Relaxed structures: Fm-3m KF(100) on R-3c LaAlO3(01-12)

2 cells of KF(100) on 1 of LaAlO3(01-12), with [010] along [01-1-1]; the film is strained by +1.4% and +1.2% in the plane and −0.2% along its normal. The learned potential PET-MAD placed the film on the substrate, for up to three pairs of terminations. DFT then relaxed up to 6 Å on each side of the interface, with the rest of the substrate held and the rest of the film rigid, and the same atoms of each slab alone.

The interface (10 Al, 14 F, 14 K, 10 La and 30 O atoms), relaxed in r2SCAN+rVV10:
78
Lattice="5.3394 0 0 0 5.3496 0 0 0 51.2" pbc="T T F"
O 5.307 0.325 6.88
La 5.307 2.429 7.152
O 1.272 3.896 8.672
O 3.967 3.921 8.663
Al 5.299 5.266 8.672
O 1.316 1.389 8.913
O 3.975 1.41 8.916
Al 2.634 2.71 8.997
La 2.624 0.03 10.612
O 5.309 5.194 10.644
La 5.296 2.684 10.737
O 2.642 2.849 10.765
O 3.899 1.262 12.485
O 1.229 1.413 12.485
Al 5.309 0 12.591
Al 2.639 2.675 12.591
O 4.049 3.937 12.698
O 1.38 4.087 12.698
La 2.644 0 14.481
O 5.314 0.15 14.481
O 2.644 2.524 14.481
La 5.314 2.675 14.481
O 1.239 3.937 16.264
O 3.909 4.087 16.264
Al 5.319 0 16.37
Al 2.649 2.675 16.37
O 1.39 1.262 16.477
O 4.06 1.413 16.477
La 2.654 0 18.26
La 5.324 2.675 18.26
O 2.654 2.825 18.26
O 5.324 5.199 18.26
O 3.919 1.262 20.043
O 1.249 1.413 20.043
Al 2.659 2.673 20.129
Al 5.328 0.006 20.166
O 4.064 3.949 20.264
O 1.395 4.093 20.276
O 2.661 2.499 21.976
La 0.001 2.677 22.009
O 5.326 0.164 22.105
La 2.672 5.334 22.135
Al 2.666 2.655 23.743
O 1.333 3.955 23.822
O 3.981 3.968 23.83
Al 5.336 0.048 24.079
O 1.334 1.433 24.088
O 4.014 1.448 24.084
La 5.337 2.824 25.585
O 5.336 5.045 25.872
F 0.002 2.594 28.132
K 0.001 5.286 28.405
K 2.671 2.557 28.513
F 2.67 5.225 28.706
F 2.667 2.559 31.12
K 5.338 2.573 31.123
K 2.667 5.234 31.191
F 5.336 5.246 31.159
K 2.669 2.564 33.784
F 5.339 2.564 33.784
F 2.669 5.239 33.784
K 5.339 5.239 33.784
F 2.669 2.564 36.416
K 5.339 2.564 36.416
K 2.669 5.239 36.416
F 5.339 5.239 36.416
K 2.669 2.564 39.049
F 5.339 2.564 39.049
F 2.669 5.239 39.049
K 5.339 5.239 39.049
K 0.009 2.572 41.684
F 2.669 2.567 41.696
K 2.678 5.246 41.684
F 5.338 5.242 41.696
K 2.668 2.564 44.318
F 5.337 2.562 44.297
F 2.667 5.237 44.297
K 5.338 5.238 44.318

The strained slab of Fm-3m KF(100) alone (14 F and 14 K atoms), relaxed in r2SCAN+rVV10:
28
Lattice="5.3394 0 0 0 5.3496 0 0 0 30.24" pbc="T T F"
F 0 2.554 7.236
K 2.671 2.555 7.218
K 0.001 5.229 7.218
F 2.67 5.229 7.236
F 2.67 2.555 9.847
F 0 5.23 9.847
K 0.001 2.555 9.856
K 2.671 5.229 9.856
F 0.001 2.554 12.488
K 2.671 2.554 12.488
K 0.001 5.229 12.488
F 2.671 5.229 12.488
K 0.001 2.554 15.12
F 2.671 2.554 15.12
F 0.001 5.229 15.12
K 2.671 5.229 15.12
F 0.001 2.554 17.753
K 2.671 2.554 17.753
K 0.001 5.229 17.753
F 2.671 5.229 17.753
K 0.011 2.562 20.387
F 2.671 2.557 20.399
F 0.001 5.232 20.399
K 2.68 5.237 20.387
K 2.67 2.554 23.022
F 5.339 2.552 23.001
K 0.001 5.229 23.022
F 2.669 5.227 23.001
